Relaxed surfaces of TaV5C3 (C2/m)

Miller indices refer to the conventional cell with roughly a = 9.2 Å, b = 6.7 Å, c = 7.6 Å, beta = 115.7°. A slab's termination, or an adsorbate's site, needn't be the most stable one. Unless it was free, the lattice is the bulk crystal's, which may come from another functional.

A (001) slab (24 C, 8 Ta and 40 V atoms), relaxed in r2SCAN with the first 26 atoms held:
72
Lattice="5.674 0 0 -2.1539 10.7882 0 0 0 28.5173" pbc="T T F"
C 3.506 2.544 11.98
C -0.408 7.938 11.98
V 0.675 4.606 12.901
V 2.435 10.001 12.901
C 0.51 0.37 13.119
C 2.27 5.764 13.119
V 5.06 2.01 13.176
V 3.481 4.187 13.176
V 1.146 7.404 13.176
V -0.433 9.581 13.176
Ta 2.223 1.613 13.304
Ta 3.983 7.007 13.304
C -0.564 3.708 14.259
C 1.196 9.102 14.259
V 0.514 0.373 15.189
V 2.274 5.767 15.189
C 2.197 1.594 15.384
V 1.023 3.212 15.384
V -0.543 5.371 15.384
C 3.957 6.988 15.384
V 2.783 8.606 15.384
V 1.217 10.765 15.384
V 3.88 2.815 15.58
V -0.034 8.209 15.58
C 1.044 4.874 16.51
C 2.804 10.269 16.51
C 0.223 0.207 7.723
C 4.861 3.552 8.343
C 0.875 8.9 8.367
V 3.058 2.578 8.538
V -0.846 7.882 8.553
V 0.149 1.837 8.715
V 0.883 4.571 8.812
V 2.537 10.012 8.76
V -0.409 10.427 8.769
V 3.528 4.966 8.895
V 1.804 7.229 8.913
C 3.627 6.785 9.645
C 1.864 1.398 9.663
V 3.575 0.956 10.686
Ta 4.773 3.497 10.655
V -0.358 6.333 10.722
Ta 0.848 8.914 10.658
V 1.965 3.105 10.776
V 3.727 8.512 10.753
C 2.579 10.138 10.843
C 0.825 4.736 10.853
V 0.675 0.481 11.085
V 2.44 5.873 11.073
V 5.081 1.269 17.435
Ta 3.964 6.843 17.434
V 1.137 6.609 17.543
Ta 2.281 1.359 17.593
C 3.841 2.865 17.621
C -0.07 8.199 17.588
V 2.564 4.392 17.725
V 1.443 9.505 17.835
V -1.465 9.657 17.807
V -0.235 4.092 17.864
C 0.608 0.601 18.82
C 2.611 6.178 18.895
V 3.769 2.923 19.633
V -0.016 7.814 19.552
V 2.849 8.124 19.584
V 0.964 2.375 19.681
V 4.341 5.563 19.78
Ta 4.468 0.232 19.904
V -0.352 10.439 20.046
C -0.256 3.908 20.073
Ta 1.408 5.154 20.148
C 1.247 9.213 20.117
C 2.707 1.388 20.231

A (001) slab (12 C, 4 Ta and 20 V atoms), relaxed in r2SCAN with the first 12 atoms held:
36
Lattice="5.674 0 0 -1.76 5.3941 0 0 0 27.596" pbc="T T F"
C 3.772 1.38 11.98
Ta 0.885 3.475 12.935
V 2.142 0.901 13.063
V 3.722 3.078 13.063
C -0.828 4.718 13.12
V 5.01 0.482 13.337
C 2.168 2.544 14.259
V -0.675 4.606 15.18
C 5.164 0.37 15.397
V 0.614 2.01 15.454
V 2.193 4.187 15.454
Ta 3.451 1.613 15.583
C -0.608 4.558 7.637
C 2.56 2.259 8.482
V 4.138 1.114 8.655
Ta 0.845 3.504 8.664
V 1.4 0.659 8.773
V 3.721 3.859 8.773
C 5.426 0.18 9.81
V 2.516 2.292 10.671
V -0.375 1.932 10.808
C 0.844 3.505 10.79
V 1.961 5.151 10.808
V -0.82 4.712 11.1
C 0.574 3.701 16.532
V 5.188 0.353 17.44
C 3.519 1.563 17.702
V -0.968 3.166 17.705
V 0.604 5.332 17.705
V 1.824 2.793 17.841
C -1.046 4.876 18.808
V 0.624 1.335 19.551
V 2.839 4.387 19.551
Ta 3.537 1.551 19.792
V 0.235 3.946 19.938
C 1.837 2.784 20.142

A (010) slab (24 C, 8 Ta and 40 V atoms), relaxed in r2SCAN with the first 30 atoms held:
72
Lattice="7.5382 0 0 -3.5963 8.2959 0 0 0 27.5863" pbc="T T F"
V 5.065 0.581 12.127
C 3.123 1.293 12.127
C -0.59 1.38 12.127
V 1.255 2.186 12.127
Ta 3.864 3.284 12.127
C -1.798 4.148 12.127
C 1.971 4.148 12.127
Ta 0.078 5.012 12.127
V 2.687 6.11 12.127
C 4.532 6.916 12.127
C 0.819 7.002 12.127
V -1.123 7.715 12.127
V 0 0 13.461
V -1.123 2.782 13.472
V 5.065 5.514 13.472
V 3.094 1.366 14.114
V 1.971 4.148 14.125
V 0.848 6.93 14.114
C 0 0 15.459
C 3.769 0 15.459
Ta 5.645 0.864 15.459
V 0.716 1.962 15.459
C 2.561 2.768 15.459
C -1.152 2.854 15.459
V 4.444 3.567 15.459
V -0.502 4.729 15.459
C 5.094 5.441 15.459
C 1.381 5.528 15.459
V 3.226 6.334 15.459
Ta -1.703 7.432 15.459
V 3.172 1.436 7.556
V 1.971 4.148 7.571
V 0.769 6.86 7.556
C 0 0 8.629
C 3.769 0 8.684
C -1.145 2.848 8.694
C 5.087 5.448 8.694
C 2.576 2.788 8.753
C 1.366 5.508 8.753
Ta 5.677 0.881 8.883
V 0.696 1.944 8.905
V 4.496 3.579 8.923
V -0.554 4.717 8.923
V 3.246 6.352 8.905
Ta -1.735 7.415 8.883
V 3.081 1.345 10.138
V 1.971 4.148 10.138
V 0.861 6.951 10.138
V 0 0 10.788
V -1.094 2.794 10.789
V 5.036 5.502 10.789
V 3.065 1.354 16.798
V 1.971 4.148 16.798
V 0.877 6.942 16.798
V 0 0 17.448
V -1.11 2.803 17.448
V 5.052 5.493 17.448
V 5.013 0.569 18.663
V 1.275 2.204 18.681
Ta 3.833 3.267 18.704
Ta 0.109 5.029 18.704
V 2.667 6.092 18.681
V -1.071 7.727 18.663
C 6.933 1.36 18.833
C -2.992 6.936 18.833
C 3.116 1.3 18.893
C -1.798 4.148 18.903
C 0.826 6.996 18.893
C 1.971 4.148 18.957
V 0 0 20.015
V 6.337 2.712 20.03
V -2.395 5.584 20.03

A (111) slab (36 C, 12 Ta and 60 V atoms), relaxed in r2SCAN with the first 42 atoms held:
108
Lattice="10.0618 0 0 -1.461 11.2535 0 0 0 25.9422" pbc="T T F"
V 0.475 0.542 10.976
V -0.256 6.169 10.976
C 3.684 2.253 11.131
C 2.953 7.88 11.131
V 6.893 3.964 11.285
V 6.162 9.591 11.285
V 7.744 1.245 11.371
V 7.013 6.872 11.371
C 5.603 5.44 11.75
C 4.872 11.067 11.75
V 4.22 4.02 12.107
V 3.489 9.646 12.107
V 5.007 1.241 12.234
V 4.277 6.868 12.234
C 8.231 2.917 12.32
C 7.5 8.544 12.32
V 1.526 4.807 12.461
V 0.795 10.434 12.461
Ta 2.266 2.043 12.639
Ta 1.535 7.669 12.639
C 0.86 0.566 12.971
C 0.129 6.193 12.971
Ta 8.786 4.717 13.304
Ta 8.055 10.343 13.304
V 9.526 1.952 13.481
V 8.795 7.579 13.481
C 2.821 3.842 13.622
C 2.09 9.468 13.622
V 6.044 5.518 13.708
V 5.313 11.144 13.708
V 6.831 2.74 13.835
V 6.101 8.366 13.835
C 5.449 1.319 14.192
C 4.718 6.946 14.192
V 3.308 5.514 14.571
V 2.577 11.141 14.571
V 4.159 2.795 14.657
V 3.428 8.422 14.657
C 7.368 4.506 14.811
C 6.637 10.133 14.811
V 1.245 0.59 14.966
V 0.515 6.217 14.966
C 0.625 0.531 7.908
V 2.314 7.051 7.912
C 1.124 8.69 7.915
C 1.761 3.25 7.955
V 2.526 1.316 8.105
V 3.342 4.349 8.161
V 2.569 9.967 8.176
V 0.074 2.307 8.389
C 4.446 0.645 8.563
V 0.767 4.9 8.563
C 3.952 6.27 8.593
V -0.088 10.148 8.599
V -0.143 7.394 8.672
Ta 7.377 11.086 8.934
V 7.61 2.358 9.01
C 6.38 3.973 9.009
V 7.18 8.281 9.039
Ta 8.136 5.107 9.14
C 5.753 9.705 9.082
Ta 4.935 2.508 9.496
Ta 4.363 8.163 9.559
V 4.525 11.157 9.716
V 5.27 5.45 9.764
C 8.401 7.091 9.932
C 9.148 1.609 10.004
V 2.231 3.157 10.053
V 1.59 8.825 10.065
V 2.467 6.087 10.199
V 3.19 0.405 10.268
C 1.039 4.713 10.534
C 0.275 10.286 10.552
V 9.607 3.341 10.849
V 8.877 8.884 10.857
V 1.444 3.502 15.085
V 0.714 9.045 15.094
C -0.016 2.1 15.39
C -0.78 7.673 15.408
V 8.592 0.728 15.674
V 7.854 6.299 15.743
V 8.731 3.561 15.877
V 8.09 9.229 15.889
C 1.172 10.777 15.938
C 1.92 5.295 16.011
V 5.795 1.229 16.226
V 5.05 6.936 16.178
Ta 5.958 4.223 16.383
Ta 5.386 9.878 16.446
Ta 2.185 7.279 16.802
C 4.568 2.681 16.86
V 3.141 4.105 16.903
C 3.941 8.413 16.933
V 2.711 10.028 16.933
Ta 2.943 1.3 17.008
V 0.347 2.238 17.343
V 0.401 4.992 17.27
C 6.369 6.116 17.349
C 7.336 0.488 17.379
V -0.509 7.486 17.379
V 0.185 10.079 17.553
V 7.752 2.419 17.766
V 6.979 8.037 17.782
V 7.794 11.07 17.837
C 1.095 0.601 18.034
C 9.196 3.696 18.027
V 8.007 5.335 18.03
C 8.56 9.136 17.987

A (310) slab (30 C, 10 Ta and 50 V atoms), relaxed in r2SCAN with the first 30 atoms held:
90
Lattice="7.5382 0 0 1.971 10.8231 0 0 0 26.7121" pbc="T T F"
V 4.444 1.367 11.543
V 5.065 6.433 11.548
V 3.226 8.583 11.544
V 1.971 2.822 11.568
Ta 7.616 4.999 11.6
V 8.386 10.054 11.579
V 1.971 0.358 12.59
V 7.036 1.812 12.615
V 5.065 3.949 12.579
V 2.687 5.419 12.614
V 8.386 7.569 12.61
Ta 5.835 9.004 12.558
C 5.094 2.085 13.274
C 1.381 2.119 13.354
C 4.532 5.728 13.358
C 8.357 5.762 13.438
C 3.942 9.335 13.356
C 7.711 9.335 13.356
V 5.065 0.277 14.102
V 3.226 2.428 14.098
V 0.848 3.898 14.133
V 6.415 6.035 14.097
V 3.942 7.489 14.122
Ta 2.049 9.666 14.154
Ta 5.835 2.848 15.112
V 3.942 5.025 15.144
V 7.036 8.616 15.133
V 0.848 1.414 15.164
V 1.469 6.48 15.17
V 4.658 10.087 15.168
Ta 3.894 10.062 7.742
V 3.335 5.439 7.776
V 0.353 1.807 7.937
V 5.186 3.011 7.943
V 6.614 8.963 7.912
C 3.778 0.045 8.023
C 3.082 3.501 8.049
V 8.368 6.624 8.029
C 7.04 3.661 8.135
C 2.67 7.356 8.103
C 9.438 10.736 8.125
C 6.334 7.086 8.165
V 2.9 1.705 8.872
V 1.275 4.132 8.95
Ta 5.6 0.469 8.998
V 6.206 5.326 8.96
V 4.481 7.586 8.971
V 1.775 8.965 9.03
Ta 3.878 4.246 10.016
V 7.051 7.926 10.047
V 5.089 10.083 10.017
V 0.7 0.683 10.095
V 6.471 2.904 10.075
V 2.093 6.539 10.088
C 5.099 8.242 10.738
C 2.563 1.065 10.786
C 1.979 4.68 10.821
C 5.733 4.668 10.823
C 8.906 8.268 10.84
C 6.366 1.094 10.888
C 7.085 6.753 15.824
C 3.933 3.167 15.892
C 7.719 3.179 15.889
C 3.35 6.782 15.926
C 6.516 10.402 15.872
C 2.785 10.428 15.974
V 3.82 1.308 16.624
V 6.98 4.943 16.637
V 5.212 7.164 16.617
Ta 2.034 3.601 16.697
V 2.795 8.587 16.695
V 8.371 10.744 16.665
V 1.432 0.261 17.741
Ta 7.851 7.378 17.714
V 6.109 9.705 17.682
V 7.245 2.521 17.752
V 4.638 3.715 17.762
V 3.013 6.142 17.84
C 7.117 0.761 18.547
C 3.243 0.491 18.61
C 6.411 4.186 18.578
C 5.984 7.934 18.587
V 5.083 1.223 18.683
C 2.831 4.346 18.663
C 2.134 7.802 18.689
V 8.265 4.836 18.769
V 5.56 6.04 18.775
V 8.808 9.707 18.801
V 2.578 2.408 18.937
Ta 3.989 8.608 18.97

A (10-1) slab (18 C, 6 Ta and 30 V atoms), relaxed in r2SCAN with the first 18 atoms held:
54
Lattice="6.6645 0 0 0 9.0419 0 0 0 24.6902" pbc="T T F"
V 3.332 1.516 10.925
V 3.332 7.535 10.908
Ta 3.332 4.475 10.952
C 3.332 0.055 12.267
C 0 1.499 12.345
V 1.334 6.02 12.345
C 3.332 6.02 12.345
V 5.331 6.02 12.345
C 0 7.521 12.338
V 1.345 9.02 12.269
V 5.32 9.02 12.269
C 3.332 2.943 12.423
V 1.345 3.021 12.421
V 5.32 3.021 12.421
C 0 4.519 12.352
Ta 3.332 7.565 13.738
V 3.332 1.482 13.765
V 3.332 4.505 13.782
V 0 1.491 7.625
Ta 0 7.41 7.555
V 0 4.644 7.683
C 3.332 4.504 8.703
C 3.332 1.488 8.794
C 0 3.075 8.758
C 3.332 7.542 8.819
C 0 9.006 8.799
V 2.02 2.995 8.99
V 4.645 2.995 8.99
C 0 6 9.047
V 2.013 6.021 8.964
V 4.651 6.021 8.964
V 2.025 9.037 9.05
V 4.639 9.037 9.05
Ta 0 1.522 10.286
V 0 4.475 10.319
V 0 7.563 10.309
Ta 0 1.476 14.404
V 0 4.477 14.381
V 0 7.565 14.371
V 2.025 3.003 15.641
V 4.639 3.003 15.641
C 0 6.04 15.644
V 2.02 0.003 15.701
V 4.645 0.003 15.701
V 2.013 6.019 15.726
V 4.651 6.019 15.726
C 3.332 1.51 15.896
C 0 3.034 15.891
C 3.332 4.498 15.871
C 0 8.965 15.932
C 3.332 7.536 15.988
V 0 7.396 17.007
V 0 1.507 17.065
Ta 0 4.63 17.135

A (021) slab (24 C, 8 Ta and 40 V atoms), relaxed in r2SCAN with the first 26 atoms held:
72
Lattice="7.7009 0 0 -1.6187 9.0411 0 0 0 26.6142" pbc="T T F"
C 5.81 7.983 11.175
V 2.279 5.758 11.494
Ta -0.418 4.623 11.594
C 0.119 2.57 11.676
V 0.659 0.663 11.771
V 4.063 8.68 11.878
C 0.474 6.394 12.176
V 4.585 4.108 12.475
V 1.907 3.083 12.581
C 2.447 1.176 12.677
Ta 1.365 8.164 12.758
V 6.369 7.029 12.859
C 2.837 4.804 13.178
V 6.9 2.459 13.436
V 4.278 1.499 13.587
C 3.198 8.525 13.673
V 3.738 6.509 13.759
V 1.115 5.549 13.91
C 5.178 3.205 14.168
V 1.646 0.979 14.487
Ta 5.032 8.886 14.588
C 5.569 6.832 14.669
V 6.108 4.926 14.764
V 3.431 3.901 14.871
C -0.159 1.615 15.169
V 2.334 8.37 15.468
V 1.999 3.087 7.64
C 6.059 8.799 7.703
V 7.288 1.808 7.92
C 0.27 3.763 8.013
V -1.051 6.923 8.133
V 4.304 6.287 8.225
C 0.85 7.306 8.529
Ta 1.818 0.291 8.588
V 4.769 1.643 8.626
V 6.262 4.258 8.854
V 1.161 5.379 8.97
C 2.828 2.065 9.068
V 5.127 8.732 9.427
C 3.037 5.917 9.652
V 2.45 7.806 9.7
V 0.926 2.701 9.836
Ta 3.561 3.877 9.84
C 5.073 0.495 10.167
V -0.124 7.336 10.45
V 4.94 6.255 10.504
C 5.456 4.245 10.686
V 5.969 2.235 10.774
V 3.31 1.201 10.857
V -0.261 7.344 15.415
C 0.191 5.388 15.666
V 5.679 2.126 15.816
Ta 0.644 3.359 16.138
C 2.198 0.021 16.24
V 2.129 5.804 16.387
V 4.756 6.881 16.456
V 3.19 1.786 16.629
C 2.614 3.768 16.773
V 0.393 0.563 16.865
C 2.9 7.494 17.189
Ta 4.544 4.215 17.438
V -0.565 5.596 17.499
V 5.454 0.191 17.617
V 0.931 7.789 17.736
C 4.82 2.112 17.76
V 6.707 2.437 18.275
C 0.141 3.955 18.254
C 5.316 5.998 18.338
V 1.898 4.655 18.431
C 7.11 0.601 18.647
V 3.54 6.603 18.755
Ta 6.195 7.787 18.953
